Relaxed crystal structures

K4TiS4 (P-43m), relaxed in PBE:
{"group": "P-43m", "cell": {"a": 6.474}, "sites": [["K", "4e", 0.7136, 0.7136, 0.7136], ["Ti", "1a", 0, 0, 0], ["S", "4e", 0.2043, 0.2043, 0.2043]]}
